Crystal record: BaSr2Ga4O9 (R32)

This crystal was modelled from Ba3In4O9 (R32; itself a constructed crystal) by replacing 66.7% of the Ba by Sr in an ordered pattern, then replacing In by Ga.

How was it computed?
We optimised the atoms and lattice with plane-wave PBEsol in our DFT code, keeping the symmetry. We then ran the hybrid HSE06 (our DFT code) on the result. For comparison we relaxed it with the machine-learned potential MACE-MPA-0+D3(BJ).

Computing times, on virtual CPUs of a shared AMD EPYC server
Method | k-points | One run
PBEsol (our DFT code) | 5×5×5 | 78 s on 1 CPU
r2SCAN (our DFT code) | 5×5×5 | 35 s on 1 CPU
HLE17 (VASP) | 5×5×5 | not given
revM06 (VASP) | 3×3×3 | not given
HSE06 (our DFT code) | 3×3×3 | 73 s on 1 CPU
MACE-MPA-0+D3(BJ) | n/a | under 1 s on 1 CPU
One run is the wall time to compute the 16-atom cell from scratch, at fixed geometry with those k-points, plus any analysis of its bands, orbitals and charges, which differs between methods.

A machine-learned potential finds that this structure, once disturbed, distorts and gains at least 73 meV per atom.

Where are the atoms?
The crystal is trigonal (R32). Its primitive cell in extended XYZ format, in Å:
16
Lattice="2.7408 4.7472 0 -2.7408 4.7472 0 0 -3.1648 7.4948" pbc="T T T"
O -0.03 4.747 0
O -1.355 2.348 0
O 1.385 2.4 0
O -1.353 5.637 2.481
O 1.276 5.504 2.481
O 0.077 7.848 2.481
O 0.077 -1.518 5.014
O -1.353 0.692 5.014
O 1.276 0.826 5.014
Ga 0 0 3.583
Ga 0 6.33 3.911
Ga 0 0 6.354
Ga 0 6.33 1.14
Ba 0 0 0
Sr 0 3.165 1.929
Sr 0 3.165 5.565

What does the calculation predict?
Property | Method and value
Band gap (eV) | PBEsol gives 2.23, HSE06 gives 3.97
Formation energy (eV/atom) | PBEsol gives −2.239, MACE-MPA-0+D3(BJ) gives −2.387
Volume per atom (Å³) | PBEsol gives 12.19, MACE-MPA-0+D3(BJ) gives 12.50
Harmonic-mean electron mass (m_e) | PBEsol gives 0.253

In PBEsol the gap is indirect; the valence edge is mainly O p; the conduction edge is mainly O s and Ga s. revM06 typically makes a semiconductor's gap 1.3 eV too wide. The hybrid revM06 in the program VASP disagrees on the band gap, giving 5.94 eV.

What is known of its stability?
At 0 K, PBEsol finds it unstable against strain. r2SCAN in our DFT code relaxes the crystal into a higher symmetry, or very nearly so.